Relaxed structures from a DFT study of one Ti atom on free-standing monolayer 1H-MoS2 with one S vacancy in the upper face, at 6% biaxial tension

They can include metastable forms and reference structures, such as a clean host or a free molecule. Learned potentials proposed many of the starting structures, and made any amorphous part.

A slab (Mo27S53Ti, net moment 2 μB), relaxed in r2SCAN+rVV10:
81
Lattice="15.1323 8.7367 0 -15.1323 8.7367 0 0 0 17" pbc="T T F"
S -0.008 0.003 6.923
S 1.651 3.035 6.91
S -11.678 8.693 6.914
S -1.805 14.523 6.91
S 1.763 14.501 6.914
S -5.041 2.909 7.037
S -1.687 2.925 6.998
S 5.039 2.911 7.005
S -6.721 5.82 7.037
S -3.372 5.823 7.034
S 6.706 5.828 7.025
S 10.039 5.82 7.011
S -0.022 5.866 7.011
S 3.355 5.857 7.008
S -8.401 8.739 7.025
S -5.055 8.732 7.035
S -1.696 8.749 7.025
S 5.04 8.746 7.035
S 8.402 8.743 7.034
S 11.754 8.732 6.998
S 1.676 8.754 7.024
S -6.744 11.642 7.024
S -3.396 11.636 7.008
S 3.362 11.64 7.026
S 6.73 11.645 7.037
S -0.003 11.651 7.006
S 5.071 14.544 7.012
Mo -13.371 9.749 8.285
Mo 0.002 15.44 8.285
Mo -1.658 0.955 8.469
Mo -3.355 3.873 8.528
Mo -0.019 3.905 8.487
Mo 3.346 3.898 8.479
Mo 6.707 3.881 8.521
Mo -11.774 6.796 8.464
Mo -8.409 6.797 8.528
Mo -5.048 6.793 8.54
Mo -1.693 6.81 8.526
Mo 1.669 6.812 8.518
Mo 5.029 6.801 8.528
Mo 8.387 6.795 8.526
Mo 11.739 6.798 8.487
Mo -10.103 9.703 8.506
Mo -6.738 9.707 8.534
Mo -3.377 9.715 8.528
Mo -0.009 9.722 8.521
Mo 3.355 9.716 8.535
Mo 6.724 9.709 8.54
Mo 10.099 9.703 8.528
Mo -5.067 12.619 8.517
Mo -1.704 12.624 8.479
Mo 1.676 12.633 8.507
Mo 5.04 12.618 8.528
Mo 8.409 12.617 8.54
S 1.639 2.849 9.919
S -1.649 14.627 9.919
S -1.632 2.859 10.008
S 5.009 2.913 9.999
S -6.731 5.825 10.038
S -3.357 5.818 10.035
S -0.01 5.829 10.01
S 3.34 5.816 10.011
S 6.706 5.82 10.027
S 10.077 5.828 10.01
S -11.909 8.729 9.971
S -8.432 8.74 10.025
S -5.051 8.741 10.036
S 1.667 8.747 10.028
S 5.035 8.738 10.036
S 8.413 8.732 10.034
S 11.838 8.718 10.008
S -1.689 8.753 10.027
S 10.101 11.64 10.033
S -6.743 11.653 10.027
S -3.368 11.67 10.011
S -0.02 11.677 9.999
S 3.345 11.667 10.026
S 6.721 11.651 10.039
S 5.017 14.575 10.004
S 1.615 14.686 9.972
Ti -14.656 8.46 10.09

A slab (Mo27S53Ti), relaxed in r2SCAN+rVV10:
81
Lattice="15.1323 8.7367 0 -15.1323 8.7367 0 0 0 17" pbc="T T F"
S -5.043 2.961 6.609
S -1.722 3.013 6.594
S 1.723 3.013 6.594
S 5.043 2.964 6.608
S -9.996 5.828 6.625
S -6.687 5.85 6.592
S 9.996 5.829 6.627
S -3.36 5.9 6.594
S 0 5.87 6.625
S 3.36 5.902 6.594
S 6.687 5.852 6.592
S 11.691 8.747 6.611
S -11.69 8.754 6.608
S -8.37 8.763 6.597
S -5.048 8.762 6.608
S -1.682 8.778 6.639
S 1.681 8.779 6.641
S 5.047 8.765 6.609
S 8.371 8.764 6.598
S -6.759 11.665 6.604
S 6.758 11.665 6.606
S -3.439 11.627 6.651
S 3.436 11.631 6.654
S -1.834 14.487 6.714
S 1.826 14.492 6.719
S 0.001 11.708 6.801
Mo -1.927 1.184 8.132
Mo 1.929 1.185 8.133
Mo -6.705 3.917 8.102
Mo 0.001 3.934 8.115
Mo 6.705 3.918 8.102
Mo -3.381 3.994 8.107
Mo 3.381 3.996 8.107
Mo -11.596 6.83 8.147
Mo -8.331 6.82 8.105
Mo -5.034 6.831 8.105
Mo -1.695 6.835 8.122
Mo 1.694 6.836 8.122
Mo 5.033 6.833 8.105
Mo 8.331 6.822 8.105
Mo -10.024 9.748 8.108
Mo -6.728 9.727 8.108
Mo -3.406 9.708 8.141
Mo 3.405 9.71 8.143
Mo 6.728 9.727 8.109
Mo 10.026 9.746 8.11
Mo -5.125 12.608 8.135
Mo 5.123 12.61 8.137
Mo 11.598 6.824 8.153
Mo -0.002 9.68 8.165
Mo -1.877 12.567 8.23
Mo 1.872 12.568 8.235
Mo -0.008 14.908 8.248
S 0.002 17.339 8.251
S -5.047 2.967 9.598
S -1.723 3.034 9.642
S 1.724 3.034 9.642
S 5.048 2.969 9.597
S -9.939 5.836 9.62
S -6.683 5.848 9.61
S 6.682 5.849 9.61
S 9.937 5.834 9.619
S -3.373 5.891 9.624
S 0 5.86 9.609
S 3.373 5.893 9.624
S -5.075 8.742 9.624
S -1.707 8.726 9.64
S 1.705 8.728 9.641
S 5.074 8.743 9.625
S -11.651 8.795 9.639
S -8.368 8.762 9.612
S 8.368 8.762 9.614
S 11.655 8.792 9.639
S -6.79 11.657 9.62
S 6.788 11.658 9.621
S -3.52 11.586 9.685
S 3.518 11.588 9.688
S 0.001 11.518 9.761
S -2.03 14.522 9.763
S 2.032 14.535 9.771
Ti 0.008 13.687 10.408

A slab (Mo27S53Ti, net moment 4 μB), relaxed in r2SCAN+rVV10:
81
Lattice="15.1323 8.7367 0 -15.1323 8.7367 0 0 0 17" pbc="T T F"
S 1.715 3.158 6.915
S -1.878 14.407 6.915
S -1.676 2.929 7.05
S 5.081 2.933 7.046
S 3.402 5.931 7.028
S -11.601 8.702 6.968
S 11.756 8.721 7.05
S -3.437 11.56 7.028
S 0 11.604 7.046
S 1.795 14.431 6.968
S -5.026 2.901 7.087
S -10.027 5.788 7.05
S -6.705 5.802 7.078
S -3.361 5.816 7.073
S 6.733 5.835 7.06
S 10.04 5.801 7.054
S -0.004 5.876 7.054
S -8.371 8.729 7.069
S -5.056 8.696 7.071
S -1.687 8.723 7.06
S 8.415 8.737 7.073
S 1.7 8.757 7.059
S 5.073 8.765 7.071
S -6.735 11.621 7.059
S 3.386 11.62 7.069
S 6.754 11.64 7.078
S -15.026 8.674 7.457
Mo 1.976 1.223 8.316
Mo -0.072 15.149 8.316
Mo -1.736 1.001 8.538
Mo 0.02 3.924 8.526
Mo 3.405 4.001 8.501
Mo -11.711 6.76 8.519
Mo -1.764 12.522 8.501
Mo -3.389 15.492 8.526
Mo -6.706 3.87 8.585
Mo -3.341 3.884 8.575
Mo -8.384 6.782 8.571
Mo -5.037 6.773 8.583
Mo -1.684 6.802 8.566
Mo 1.703 6.832 8.553
Mo 5.066 6.831 8.563
Mo 8.398 6.792 8.566
Mo -10.052 9.709 8.553
Mo -6.719 9.688 8.577
Mo -3.384 9.669 8.563
Mo 0.002 9.692 8.557
Mo 3.382 9.71 8.577
Mo 6.747 9.711 8.583
Mo 10.098 9.686 8.575
Mo -8.394 12.624 8.557
Mo -5.067 12.581 8.553
Mo 1.697 12.586 8.553
Mo 5.066 12.605 8.572
Ti -14.446 8.339 9.844
S 5.042 2.944 10.027
S 1.748 2.981 9.967
S 0.015 5.84 10.042
S -11.86 8.713 10.02
S -0.03 11.633 10.027
S -5.051 14.538 10.043
S -1.709 14.467 9.967
S 1.656 14.649 10.02
S -5.016 2.895 10.076
S -1.623 2.888 10.069
S -10.075 5.816 10.052
S -6.714 5.809 10.085
S -3.345 5.815 10.082
S 6.731 5.826 10.066
S 3.386 5.878 10.053
S -8.402 8.731 10.071
S -5.046 8.71 10.081
S -1.681 8.73 10.066
S 1.687 8.746 10.068
S 5.066 8.749 10.081
S 8.423 8.724 10.082
S 11.819 8.697 10.069
S -6.732 11.637 10.068
S -3.398 11.6 10.053
S 3.369 11.646 10.071
S 6.743 11.645 10.085

A slab (Mo27S53Ti, net moment 4 μB), relaxed in r2SCAN+rVV10:
81
Lattice="15.1323 8.7367 0 -15.1323 8.7367 0 0 0 17" pbc="T T F"
Ti -0.003 15.7 6.364
S -5.059 2.95 7.627
S 5.057 2.95 7.627
S -1.708 3.012 7.589
S 1.705 3.014 7.588
S -10.031 5.835 7.63
S -6.703 5.846 7.624
S 6.701 5.846 7.624
S 10.029 5.836 7.63
S -3.364 5.87 7.623
S -0.002 5.859 7.633
S 3.361 5.871 7.623
S -11.676 8.747 7.577
S 11.675 8.748 7.578
S -8.365 8.755 7.618
S -5.04 8.755 7.629
S -1.684 8.755 7.631
S 1.681 8.755 7.631
S 5.038 8.755 7.629
S 8.363 8.755 7.619
S -3.386 11.641 7.631
S 3.384 11.641 7.631
S -6.731 11.668 7.627
S -0.002 11.653 7.635
S 6.729 11.668 7.626
S -1.753 14.554 7.637
S 1.75 14.554 7.636
S -0.001 0.034 7.92
Mo -1.864 1.089 9.04
Mo 1.862 1.089 9.038
Mo -6.725 3.911 9.124
Mo -3.37 3.94 9.122
Mo -0.002 3.92 9.131
Mo 3.367 3.941 9.121
Mo 6.723 3.911 9.124
Mo -11.687 6.828 9.12
Mo -8.366 6.814 9.125
Mo -5.036 6.82 9.132
Mo -1.685 6.825 9.131
Mo 1.682 6.825 9.131
Mo 5.034 6.821 9.132
Mo 8.363 6.814 9.126
Mo 11.684 6.828 9.121
Mo -10.044 9.726 9.113
Mo -6.715 9.729 9.128
Mo -3.37 9.717 9.133
Mo -0.002 9.721 9.127
Mo 3.367 9.717 9.132
Mo 6.713 9.729 9.128
Mo 10.043 9.726 9.113
Mo -5.064 12.633 9.128
Mo -1.708 12.596 9.125
Mo 1.705 12.595 9.124
Mo 5.062 12.632 9.128
Mo -0.001 15.355 9.138
S -5.05 2.937 10.614
S -1.695 2.933 10.611
S 1.692 2.933 10.61
S 5.047 2.937 10.613
S -10.039 5.842 10.623
S -6.707 5.843 10.634
S 6.704 5.843 10.634
S 10.036 5.843 10.624
S -3.363 5.859 10.636
S -0.001 5.853 10.629
S 3.36 5.859 10.635
S -11.731 8.77 10.606
S -8.38 8.759 10.626
S -5.043 8.756 10.635
S -1.682 8.757 10.633
S 1.679 8.757 10.633
S 5.041 8.756 10.635
S 8.378 8.759 10.627
S 11.729 8.77 10.608
S -6.734 11.67 10.629
S -3.382 11.651 10.632
S -0.002 11.658 10.626
S 3.38 11.651 10.631
S 6.732 11.669 10.63
S -1.758 14.564 10.622
S 1.756 14.564 10.622

A slab (Mo27S53Ti, net moment 4 μB), relaxed in r2SCAN+rVV10:
81
Lattice="15.1323 8.7367 0 -15.1323 8.7367 0 0 0 17" pbc="T T F"
S -1.645 2.878 6.931
S -6.736 5.8 6.914
S -3.366 5.806 6.918
S 6.71 5.816 6.934
S 3.365 5.868 6.946
S -8.424 8.722 6.928
S -5.067 8.701 6.919
S -1.702 8.72 6.934
S 1.666 8.737 6.931
S 5.045 8.74 6.918
S 8.402 8.714 6.918
S 11.798 8.688 6.931
S -6.753 11.628 6.931
S -3.419 11.591 6.947
S 3.348 11.636 6.928
S 6.722 11.635 6.914
S 10.095 11.622 6.923
S 5.036 14.543 6.947
S 5.021 2.935 6.972
S 1.727 2.972 7.033
S -0.006 5.83 6.957
S -11.882 8.703 6.98
S -0.051 11.624 6.972
S -5.071 14.529 6.958
S -1.729 14.458 7.033
S 1.634 14.64 6.98
Ti 0.666 17.066 7.156
Mo -3.362 3.875 8.425
Mo 6.717 3.878 8.442
Mo -8.405 6.773 8.428
Mo -5.058 6.763 8.417
Mo -1.706 6.793 8.434
Mo 1.681 6.823 8.447
Mo 5.045 6.822 8.437
Mo 8.377 6.783 8.434
Mo -10.074 9.7 8.447
Mo -6.74 9.678 8.422
Mo -3.405 9.66 8.437
Mo -0.02 9.683 8.442
Mo 3.361 9.7 8.422
Mo 6.726 9.701 8.417
Mo 10.077 9.676 8.425
Mo -5.088 12.572 8.447
Mo 1.676 12.576 8.447
Mo 5.045 12.595 8.428
Mo 8.405 12.597 8.415
Mo -0.002 3.915 8.474
Mo 3.384 3.992 8.499
Mo 13.375 9.729 8.462
Mo -1.785 12.513 8.499
Mo -3.41 15.483 8.474
Mo 3.4 15.487 8.48
Mo 1.954 1.214 8.684
Mo -0.093 15.139 8.685
S 0.085 17.401 9.544
S -6.726 5.793 9.921
S -3.382 5.806 9.926
S 6.712 5.825 9.94
S 10.019 5.791 9.946
S -0.026 5.867 9.946
S -8.392 8.72 9.93
S -5.077 8.686 9.929
S -1.709 8.714 9.939
S 1.679 8.747 9.94
S 8.394 8.728 9.927
S 5.052 8.756 9.928
S -6.756 11.612 9.941
S 3.366 11.61 9.93
S 6.733 11.631 9.921
S 10.085 11.628 9.912
S 5.084 14.515 9.949
S -1.698 2.921 9.95
S 5.06 2.923 9.954
S 3.381 5.922 9.972
S -11.622 8.692 10.032
S 11.735 8.712 9.95
S -3.458 11.551 9.972
S -0.021 11.595 9.954
S 1.774 14.42 10.033
S 1.694 3.149 10.085
S -1.899 14.397 10.086

A slab (Mo27S53Ti, net moment 2 μB), relaxed in r2SCAN+rVV10:
81
Lattice="15.1323 8.7367 0 -15.1323 8.7367 0 0 0 17" pbc="T T F"
Ti -13.618 7.861 6.623
S -11.622 8.761 7.247
S 1.733 14.419 7.247
S -1.699 3.003 7.34
S 1.725 3.144 7.297
S -9.974 5.757 7.319
S -6.684 5.802 7.349
S 3.389 5.928 7.346
S -8.342 8.725 7.342
S 11.681 8.705 7.34
S -3.441 11.573 7.346
S 3.404 11.598 7.342
S 6.764 11.623 7.349
S -1.862 14.406 7.297
S -5.042 2.91 7.367
S 5.066 2.971 7.359
S 6.72 5.838 7.36
S 10.031 5.795 7.371
S -3.365 5.851 7.355
S -0.004 5.887 7.371
S -5.049 8.713 7.356
S -1.697 8.732 7.36
S 8.382 8.724 7.355
S 1.683 8.756 7.354
S 5.061 8.751 7.356
S -6.743 11.636 7.354
S -0.041 11.599 7.359
S -15.125 8.732 8.094
Mo -1.923 1.109 8.84
Mo 1.953 1.297 8.801
Mo -11.615 6.705 8.807
Mo -8.35 6.767 8.842
Mo -10.008 9.721 8.823
Mo 1.709 12.542 8.823
Mo 5.096 12.582 8.842
Mo -0.148 15.133 8.801
Mo -6.709 3.872 8.858
Mo -3.37 3.933 8.864
Mo 6.731 3.899 8.856
Mo 0.018 3.959 8.858
Mo 3.389 4.023 8.851
Mo -5.039 6.788 8.863
Mo -1.695 6.821 8.867
Mo 1.696 6.85 8.863
Mo 5.057 6.836 8.865
Mo 8.376 6.793 8.867
Mo -6.714 9.692 8.856
Mo -3.392 9.674 8.865
Mo -0.012 9.693 8.857
Mo 3.38 9.704 8.856
Mo 6.733 9.705 8.863
Mo 10.04 9.686 8.864
Mo -1.791 12.525 8.851
Mo -5.085 12.577 8.863
Mo -3.421 15.476 8.858
S 5.053 2.936 10.333
S -10.008 5.777 10.344
S -11.713 8.709 10.277
S -8.382 8.722 10.345
S -0.017 11.628 10.333
S 3.386 11.633 10.345
S 1.732 14.524 10.277
S -5.042 2.91 10.356
S -1.694 2.976 10.372
S 1.727 3.078 10.377
S -6.703 5.807 10.364
S -3.37 5.848 10.374
S 6.717 5.83 10.371
S 0.002 5.88 10.358
S 3.385 5.914 10.375
S -5.058 8.715 10.371
S -1.691 8.739 10.371
S 8.381 8.729 10.374
S 11.707 8.714 10.372
S 1.685 8.764 10.365
S 5.055 8.758 10.371
S -6.749 11.63 10.365
S -3.43 11.584 10.375
S 6.751 11.636 10.364
S -1.803 14.437 10.377
S -5.092 14.529 10.358

A slab (Mo27S53Ti, net moment 2 μB), relaxed in r2SCAN+rVV10:
81
Lattice="15.1323 8.7367 0 -15.1323 8.7367 0 0 0 17" pbc="T T F"
S -1.717 3.039 6.949
S 1.714 3.038 6.949
S -11.65 8.712 6.949
S 11.648 8.712 6.949
S -5.074 2.935 7.031
S 5.071 2.935 7.03
S -10.071 5.82 7.041
S -6.727 5.837 7.038
S 6.725 5.837 7.038
S 10.069 5.82 7.041
S -3.382 5.871 7.027
S -0.001 5.851 7.042
S 3.38 5.871 7.027
S -8.363 8.739 7.026
S -5.044 8.743 7.042
S -1.686 8.739 7.039
S 1.684 8.739 7.039
S 5.042 8.743 7.042
S 8.361 8.739 7.027
S -3.388 11.62 7.028
S -0.001 11.624 7.032
S 3.386 11.62 7.028
S -6.72 11.653 7.038
S 6.718 11.653 7.038
S -1.767 14.48 6.952
S 1.765 14.48 6.952
S -0.001 0.008 7.283
Mo -1.911 1.109 8.389
Mo 1.908 1.109 8.389
Mo -0.001 15.281 8.396
Mo -6.741 3.897 8.538
Mo -3.384 3.937 8.515
Mo -0.001 3.89 8.512
Mo 3.382 3.937 8.515
Mo 6.739 3.897 8.537
Mo -11.768 6.801 8.512
Mo -8.395 6.806 8.539
Mo -5.05 6.81 8.545
Mo -1.692 6.809 8.54
Mo 1.69 6.809 8.54
Mo 5.048 6.81 8.545
Mo 8.393 6.806 8.539
Mo 11.766 6.801 8.512
Mo -10.037 9.707 8.514
Mo -6.716 9.714 8.545
Mo -3.368 9.705 8.546
Mo -0.001 9.698 8.539
Mo 3.366 9.705 8.546
Mo 6.714 9.714 8.545
Mo 10.035 9.707 8.514
Mo -5.047 12.613 8.54
Mo -1.713 12.586 8.517
Mo 1.711 12.586 8.516
Mo 5.045 12.613 8.54
Ti -0.002 0.017 9.769
S -5.058 2.926 10.017
S -1.698 2.911 10.002
S 1.696 2.91 10.002
S 5.056 2.925 10.016
S -10.098 5.836 10.024
S -6.731 5.832 10.046
S -3.371 5.844 10.044
S -0.001 5.819 10.025
S 3.369 5.844 10.044
S 6.729 5.832 10.046
S 10.096 5.836 10.025
S -8.392 8.742 10.043
S -1.681 8.738 10.047
S 1.679 8.738 10.047
S 8.39 8.742 10.044
S -11.768 8.76 10.001
S 11.766 8.76 10.002
S -3.372 11.642 10.045
S -0.001 11.641 10.018
S 3.37 11.642 10.045
S -6.723 11.658 10.046
S 6.721 11.658 10.046
S -1.67 14.559 10.005
S 1.668 14.559 10.004
S -5.045 8.743 10.051
S 5.043 8.743 10.051

A slab (Mo27S53Ti), relaxed in r2SCAN+rVV10:
81
Lattice="15.1323 8.7367 0 -15.1323 8.7367 0 0 0 17" pbc="T T F"
S 11.483 8.579 6.895
S -1.884 14.369 6.925
S 1.671 3.2 7.032
S -6.627 5.723 7.008
S -3.33 5.802 7.026
S 6.645 5.757 7.016
S -0.015 6.124 6.959
S 3.333 6.082 6.961
S -8.187 8.558 6.951
S -11.52 8.65 7.025
S -5.011 8.674 7.017
S 8.281 8.659 6.986
S -1.717 8.813 7.011
S 5.03 8.78 7.01
S 1.667 8.888 7.007
S -6.816 11.587 7.016
S -3.487 11.58 6.991
S 6.77 11.611 7.004
S 10.123 11.586 7.026
S -0.044 11.67 7.014
S 3.409 11.654 7.001
S -5.177 14.466 6.999
S 1.765 14.474 6.968
S 5.149 14.482 7.017
S 4.875 2.822 7.078
S -1.562 2.954 7.069
S -0.241 17.286 7.784
Mo 12.908 9.633 8.439
Mo -0.135 15.088 8.379
Mo -3.315 3.87 8.529
Mo 3.31 4.322 8.538
Mo 0.002 4.373 8.54
Mo -8.266 6.685 8.519
Mo -4.995 6.736 8.527
Mo 8.302 6.733 8.507
Mo -1.698 6.912 8.528
Mo 5.017 6.861 8.521
Mo 1.668 7.008 8.53
Mo -9.729 9.419 8.525
Mo -6.678 9.625 8.523
Mo 9.932 9.59 8.496
Mo -3.401 9.701 8.522
Mo 6.702 9.691 8.514
Mo -0.032 9.781 8.514
Mo 3.369 9.771 8.519
Mo -12.047 10.487 8.542
Mo -5.148 12.543 8.511
Mo -1.833 12.536 8.497
Mo 8.457 12.549 8.514
Mo -8.479 12.561 8.523
Mo 1.722 12.595 8.499
Mo 5.11 12.571 8.514
Mo -3.506 15.43 8.48
Mo 3.469 15.422 8.508
Ti 0.247 1.907 8.591
S 4.884 2.819 9.982
S -1.558 2.861 9.994
S -6.633 5.715 10.033
S -3.329 5.802 10.03
S 6.658 5.764 10.018
S -11.518 8.636 10.027
S 11.552 8.617 10.047
S -5.01 8.679 10.032
S 8.3 8.661 10.026
S -1.713 8.825 10.033
S 5.036 8.786 10.027
S 1.665 8.902 10.036
S -6.806 11.594 10.023
S -3.472 11.603 10.031
S 6.77 11.61 10.025
S 10.12 11.568 9.995
S -0.043 11.695 9.991
S 3.397 11.669 10.022
S -1.797 14.446 9.996
S -5.151 14.485 9.996
S 1.699 14.531 9.971
S 5.137 14.481 10.01
S 1.696 3.229 10.08
S -0.02 6.135 10.105
S 3.343 6.097 10.098
S -8.186 8.553 10.093

A slab (Mo27S53Ti), relaxed in r2SCAN+rVV10:
81
Lattice="15.1323 8.7367 0 -15.1323 8.7367 0 0 0 17" pbc="T T F"
S 1.696 3.228 6.92
S -0.02 6.135 6.895
S 3.343 6.097 6.902
S -8.186 8.553 6.906
S 4.885 2.819 7.018
S -1.558 2.861 7.006
S -6.632 5.715 6.967
S -3.329 5.801 6.97
S 6.658 5.764 6.982
S -11.518 8.636 6.972
S 11.553 8.616 6.954
S -5.01 8.679 6.968
S 8.3 8.661 6.974
S -1.713 8.824 6.966
S 5.037 8.786 6.973
S 1.665 8.902 6.964
S -6.806 11.594 6.977
S -3.472 11.603 6.969
S 6.77 11.61 6.975
S 10.121 11.568 7.005
S -0.042 11.695 7.009
S 3.397 11.67 6.978
S -1.797 14.446 7.004
S -5.151 14.485 7.004
S 1.699 14.531 7.029
S 5.137 14.482 6.99
Ti 0.247 1.907 8.41
Mo -3.315 3.869 8.471
Mo 3.31 4.322 8.462
Mo 0.003 4.373 8.46
Mo -8.265 6.685 8.481
Mo -4.995 6.736 8.473
Mo 8.302 6.733 8.492
Mo -1.698 6.912 8.472
Mo 5.017 6.861 8.478
Mo 1.668 7.008 8.47
Mo -9.729 9.419 8.475
Mo -6.678 9.625 8.477
Mo 9.932 9.59 8.504
Mo -3.401 9.7 8.478
Mo 6.702 9.691 8.486
Mo -0.032 9.781 8.485
Mo 3.369 9.771 8.481
Mo -12.046 10.487 8.458
Mo -5.148 12.543 8.489
Mo -1.833 12.536 8.502
Mo 8.457 12.549 8.486
Mo -8.479 12.561 8.477
Mo 1.722 12.595 8.501
Mo 5.11 12.571 8.485
Mo -3.506 15.429 8.52
Mo 3.469 15.422 8.492
Mo 12.908 9.633 8.561
Mo -0.136 15.088 8.621
S -0.241 17.286 9.218
S 4.875 2.822 9.922
S -1.562 2.954 9.931
S 1.671 3.201 9.968
S -6.627 5.723 9.991
S -3.33 5.802 9.974
S 6.645 5.757 9.983
S -0.015 6.124 10.04
S 3.333 6.083 10.038
S -11.52 8.65 9.976
S -8.187 8.558 10.049
S -5.01 8.674 9.983
S 8.281 8.659 10.014
S -1.717 8.812 9.989
S 5.03 8.78 9.99
S 1.667 8.888 9.993
S -6.816 11.587 9.983
S -3.487 11.58 10.008
S 6.77 11.611 9.996
S 10.123 11.586 9.974
S -0.044 11.67 9.986
S 3.409 11.654 9.999
S -5.177 14.466 10
S 1.765 14.474 10.032
S 5.149 14.482 9.983
S 11.483 8.579 10.105
S -1.884 14.368 10.075

A slab (Mo27S53Ti, net moment 2 μB), relaxed in r2SCAN+rVV10:
81
Lattice="15.1323 8.7367 0 -15.1323 8.7367 0 0 0 17" pbc="T T F"
S -5.045 8.743 6.949
S 5.043 8.743 6.949
S -5.058 2.925 6.983
S -1.698 2.911 6.998
S 1.695 2.911 6.997
S 5.056 2.926 6.982
S -10.098 5.836 6.976
S -6.731 5.832 6.954
S -3.371 5.844 6.955
S -0.001 5.821 6.975
S 3.369 5.844 6.955
S 6.729 5.832 6.954
S 10.096 5.836 6.976
S -8.392 8.742 6.956
S -1.681 8.739 6.953
S 1.679 8.739 6.953
S 8.391 8.743 6.956
S -11.769 8.759 6.997
S 11.767 8.76 6.998
S -3.372 11.643 6.956
S -0.001 11.642 6.983
S 3.37 11.643 6.956
S -6.723 11.659 6.954
S 6.721 11.658 6.954
S -1.669 14.558 6.997
S 1.667 14.558 6.997
Ti -0.002 0.009 7.231
Mo -6.741 3.898 8.462
Mo -3.384 3.937 8.485
Mo -0.001 3.892 8.487
Mo 3.382 3.937 8.484
Mo 6.739 3.897 8.462
Mo -11.768 6.8 8.488
Mo -8.396 6.806 8.461
Mo -5.05 6.81 8.455
Mo -1.692 6.81 8.46
Mo 1.69 6.81 8.459
Mo 5.048 6.81 8.454
Mo 8.394 6.806 8.461
Mo 11.766 6.8 8.489
Mo -10.038 9.707 8.485
Mo -6.716 9.714 8.455
Mo -3.369 9.705 8.455
Mo -0.001 9.698 8.462
Mo 3.366 9.705 8.455
Mo 6.714 9.714 8.455
Mo 10.036 9.707 8.486
Mo -5.047 12.613 8.461
Mo -1.713 12.585 8.485
Mo 1.711 12.585 8.485
Mo 5.045 12.613 8.461
Mo -1.909 1.108 8.61
Mo 1.906 1.107 8.608
Mo -0.001 15.279 8.607
S -0.001 0.007 9.718
S -5.073 2.935 9.969
S 5.071 2.935 9.968
S 1.714 3.038 10.049
S -10.071 5.821 9.959
S -6.727 5.837 9.962
S 6.725 5.836 9.962
S 10.069 5.82 9.959
S -3.382 5.871 9.972
S -0.001 5.852 9.958
S 3.38 5.871 9.972
S -11.651 8.712 10.05
S -8.364 8.739 9.973
S -5.045 8.743 9.958
S -1.687 8.739 9.962
S 1.685 8.739 9.961
S 5.043 8.743 9.958
S 8.362 8.739 9.973
S -3.389 11.62 9.973
S -0.001 11.624 9.969
S 3.387 11.62 9.973
S -6.721 11.653 9.962
S 6.719 11.653 9.963
S -1.768 14.479 10.05
S 1.766 14.479 10.05
S -1.716 3.038 10.05
S 11.648 8.712 10.051

A slab (Mo27S53Ti), relaxed in r2SCAN+rVV10:
81
Lattice="15.1323 8.7367 0 -15.1323 8.7367 0 0 0 17" pbc="T T F"
S 3.308 6.043 6.931
S -8.256 8.598 6.931
S -1.739 2.956 6.984
S 1.605 3.01 7.012
S -6.698 5.761 6.973
S -3.386 5.839 6.974
S 6.663 5.784 6.983
S 10.03 5.803 6.975
S -0.052 5.887 6.999
S -11.738 8.64 7.013
S -5.034 8.72 6.972
S 8.348 8.704 6.962
S 11.7 8.728 6.971
S -1.713 8.763 6.966
S 1.629 8.811 6.973
S 5.024 8.773 6.972
S -6.803 11.634 6.983
S -3.432 11.633 6.961
S 3.353 11.64 6.975
S 6.722 11.627 6.967
S 10.062 11.617 6.983
S -0.051 11.661 6.983
S -1.736 14.524 6.97
S 1.68 14.509 6.984
S 5.061 14.504 7
S 4.845 2.809 7.1
Ti 0.99 0.591 7.641
Mo -3.41 3.908 8.483
Mo 6.664 3.86 8.5
Mo -0.106 3.971 8.516
Mo 3.27 4.29 8.526
Mo -8.341 6.717 8.492
Mo -5.047 6.778 8.477
Mo -1.727 6.846 8.482
Mo 8.344 6.773 8.471
Mo 11.709 6.773 8.47
Mo 1.635 6.91 8.491
Mo 5.012 6.856 8.48
Mo -9.794 9.442 8.526
Mo -6.7 9.668 8.48
Mo -3.387 9.71 8.472
Mo -0.05 9.742 8.478
Mo 3.335 9.733 8.478
Mo 6.705 9.704 8.472
Mo 10.007 9.663 8.476
Mo 13.203 9.81 8.525
Mo -5.106 12.595 8.47
Mo -1.772 12.591 8.475
Mo 1.669 12.586 8.483
Mo 5.054 12.574 8.483
Mo 8.401 12.578 8.479
Mo -0.047 15.284 8.524
Mo 3.375 15.415 8.518
Mo 3.029 1.762 8.621
S 15.055 8.705 9.576
S 4.955 2.872 10
S -1.767 2.977 10.025
S -6.689 5.755 9.991
S -3.392 5.844 9.987
S 6.681 5.804 9.981
S 10.029 5.803 9.964
S -0.066 5.911 9.992
S -5.025 8.722 9.981
S 8.345 8.701 9.982
S 11.64 8.7 10.011
S -1.719 8.771 9.986
S 1.628 8.822 9.99
S 5.03 8.78 9.981
S -6.776 11.64 9.981
S -3.435 11.632 9.981
S 3.354 11.633 9.987
S 6.725 11.618 9.986
S 10.055 11.612 9.976
S -0.06 11.658 9.976
S -1.789 14.486 10.01
S 1.684 14.475 10.025
S 5.077 14.48 9.993
S 1.687 3.196 10.069
S 3.331 6.075 10.065
S -11.533 8.619 10.069
S -8.217 8.603 10.065
